Relaxed surfaces of SCd2Cl2 (P-3m1)

Miller indices refer to the conventional cell with roughly a = 3.9 Å, c = 8.9 Å. A slab's termination, or an adsorbate's site, needn't be the most stable one. Unless it was free, the lattice is the bulk crystal's, which may come from another functional.

A (0001) slab (4 Cd, 4 Cl and 2 S atoms), relaxed in r2SCAN+rVV10:
10
Lattice="3.8346 0 0 -1.9173 3.3208 0 0 0 29.3332" pbc="T T F"
Cl 0 2.214 7.189
Cd 1.917 1.107 8.636
S 0 0 10.196
Cd 0 2.214 11.759
Cl 1.917 1.107 13.203
Cl 0 2.214 16.131
Cd 1.917 1.107 17.574
S 0 0 19.138
Cd 0 2.214 20.698
Cl 1.917 1.107 22.144

A (0001) slab (6 Cd, 6 Cl and 3 S atoms), relaxed in r2SCAN+rVV10 with the first 5 atoms held:
15
Lattice="3.8346 0 0 -1.9173 3.3208 0 0 0 38.2737" pbc="T T F"
Cl 0 2.214 16.13
Cd 1.917 1.107 17.574
S 0 0 19.137
Cd 0 2.214 20.699
Cl 1.917 1.107 22.143
Cl 0 2.214 7.189
Cd 1.917 1.107 8.636
S 0 0 10.196
Cd 0 2.214 11.759
Cl 1.917 1.107 13.203
Cl 0 2.214 25.071
Cd 1.917 1.107 26.514
S 0 0 28.078
Cd 0 2.214 29.638
Cl 1.917 1.107 31.085
